Relaxed surfaces of Ca2Sn3O8 (R-3m)

Miller indices refer to the conventional cell with roughly a = 6.4 Å, c = 15.1 Å. A slab's termination, or an adsorbate's site, needn't be the most stable one. Unless it was free, the lattice is the bulk crystal's, which may come from another functional.

A (0001) slab (4 Ca, 16 O and 6 Sn atoms), relaxed in r2SCAN+rVV10:
26
Lattice="6.2641 0 0 -3.1321 5.4249 0 0 0 24.9196" pbc="T T F"
Ca 0 0 7.867
O 1.678 0.969 8.737
O 4.586 0.969 8.737
O 3.132 3.488 8.737
O 0 3.617 8.717
Sn 3.132 0.006 9.818
Sn 1.572 2.709 9.818
Sn 4.693 2.709 9.818
O 3.132 1.808 10.899
O 0 1.981 10.961
O -1.416 4.434 10.961
O 1.416 4.434 10.961
Ca 0 0 12.142
Ca 0 3.617 12.777
O 0 1.635 13.958
O 3.132 1.808 14.021
O -1.716 4.607 13.958
O 1.716 4.607 13.958
Sn 1.572 0.907 15.102
Sn 4.693 0.907 15.102
Sn 3.132 3.61 15.102
O 0 0 16.203
O 3.132 0.129 16.183
O 1.678 2.648 16.183
O 4.586 2.648 16.183
Ca 0 3.617 17.053
